Relaxed crystal structures

HoAlO3 (Pnma), relaxed in r2SCAN+U:
{"group": "Pnma", "cell": {"a": 5.322, "b": 7.346, "c": 5.146}, "sites": [["Ho", "4c", 0.0567, 0.25, 0.4863], ["Al", "4a", 0, 0, 0], ["O", "4c", 0.4764, 0.25, 0.588], ["O", "8d", 0.2048, 0.5463, 0.7044]]}

TbRhO3 (Pnma), relaxed in r2SCAN+U:
{"group": "Pnma", "cell": {"a": 5.774, "b": 7.596, "c": 5.228}, "sites": [["Tb", "4c", 0.0844, 0.25, 0.4696], ["Rh", "4a", 0, 0, 0], ["O", "4c", 0.4519, 0.25, 0.6298], ["O", "8d", 0.191, 0.5599, 0.6772]]}

NdScO3 (Pnma), relaxed in r2SCAN+U:
{"group": "Pnma", "cell": {"a": 5.8, "b": 8.019, "c": 5.578}, "sites": [["Nd", "4c", 0.0565, 0.25, 0.4844], ["Sc", "4a", 0, 0, 0], ["O", "4c", 0.4603, 0.25, 0.6081], ["O", "8d", 0.2001, 0.5571, 0.699]]}

DyGaO3 (Pnma), relaxed in r2SCAN+U:
{"group": "Pnma", "cell": {"a": 5.532, "b": 7.537, "c": 5.244}, "sites": [["Dy", "4c", 0.0678, 0.25, 0.4814], ["Ga", "4a", 0, 0, 0], ["O", "4c", 0.4657, 0.25, 0.6061], ["O", "8d", 0.1969, 0.5545, 0.6953]]}

MgSiO3 (Pnma), relaxed in r2SCAN+U:
{"group": "Pnma", "cell": {"a": 4.934, "b": 6.899, "c": 4.774}, "sites": [["Mg", "4c", 0.0577, 0.25, 0.4847], ["Si", "4a", 0, 0, 0], ["O", "4c", 0.466, 0.25, 0.6036], ["O", "8d", 0.2016, 0.5534, 0.6966]]}
